Crystal record: Ca4As2ClI (R-3m)

This crystal was built from Ca4N2BrI (R-3m; itself a constructed crystal) by replacing N by As, then replacing Br by Cl, then rearranging the As and Cl atoms into a pattern of space group R-3m.

The geometry is from r2SCAN (VASP, 450 eV cutoff) under symmetry constraints. Single-point runs followed with the hybrid HSE06 (VASP).

Computing times, on virtual CPUs of a shared AMD EPYC server
Method | k-points | One run
r2SCAN (VASP) | 8×8×1 | 3.4 min on 12 CPUs
HSE06 (VASP) | 5×5×1 | 35 min on 16 CPUs
One run is the wall time to compute the 16-atom cell from scratch, at fixed geometry with those k-points, plus any analysis of its bands, orbitals and charges, which differs between methods.

The cell's proportions changed by 31% as it relaxed. A machine-learned potential finds that this structure, once disturbed, distorts and gains at least 64 meV per atom. Spin-orbit coupling is left out of the properties listed below, though the crystal holds I. The formation energy's elemental references include the I2 molecule.

Property | r2SCAN | HSE06
Band gap (eV) | 1.63 | 2.11
Formation energy (eV/atom) | −1.625 | n/a
Volume per atom (Å³) | 29.71 | n/a
Harmonic-mean electron mass (m_e) | 1.784 | n/a

In r2SCAN the gap is indirect; the conduction edge is mainly Ca d.

At 0 K, the machine-learned potential MACE-MPA-0 finds almost no stiffness against one strain. In r2SCAN another ordering, of space group R-3m, lies 182 meV/atom lower.

The crystal is trigonal (R-3m). Its primitive cell in fractional coordinates:
a, b, c = 4.759, 4.759, 24.4 Å; α, β, γ = 84.4°, 95.6°, 120°
As 0.1186 0.8814 0.3558
As 0.8814 0.1186 0.6442
As 0.7399 0.2601 0.2197
As 0.2601 0.7399 0.7803
Cl 0.6318 0.3682 0.8953
Cl 0.3683 0.6317 0.1047
Ca 0.073 0.927 0.2188
Ca 0.5657 0.4343 0.697
Ca 0.4344 0.5656 0.303
Ca 0.9271 0.0729 0.7812
Ca 0.6989 0.3011 0.0964
Ca 0.1967 0.8033 0.5901
Ca 0.8033 0.1967 0.4099
Ca 0.3012 0.6988 0.9036
I 0 0 0
I 0.5 0.5 0.5